Relaxed crystal structures

FeO2 (P-1), relaxed in r2SCAN:
{"group": "P-1", "cell": {"a": 4.655, "b": 4.763, "c": 4.802, "alpha": 96.79, "beta": 92.33, "gamma": 91.14}, "sites": [["Fe", "1a", 0, 0, 0], ["Fe", "1e", 0.5, 0.5, 0], ["Fe", "1f", 0.5, 0, 0.5], ["Fe", "1g", 0, 0.5, 0.5], ["O", "2i", 0.1392, 0.3618, 0.1673], ["O", "2i", 0.1779, 0.1935, 0.6497], ["O", "2i", 0.3347, 0.8686, 0.1568], ["O", "2i", 0.3392, 0.6898, 0.6338]]}

Cu3Fe4ScO12 (Im-3), relaxed in r2SCAN+U:
{"group": "Im-3", "cell": {"a": 7.324}, "sites": [["Sc", "2a", 0, 0, 0], ["Cu", "6b", 0, 0.5, 0.5], ["Fe", "8c", 0.25, 0.25, 0.25], ["O", "24g", 0, 0.1634, 0.3061]]}

FeO3 (Pm-3m), relaxed in r2SCAN+U:
{"group": "Pm-3m", "cell": {"a": 3.681}, "sites": [["Fe", "1a", 0, 0, 0], ["O", "3d", 0.5, 0, 0]]}
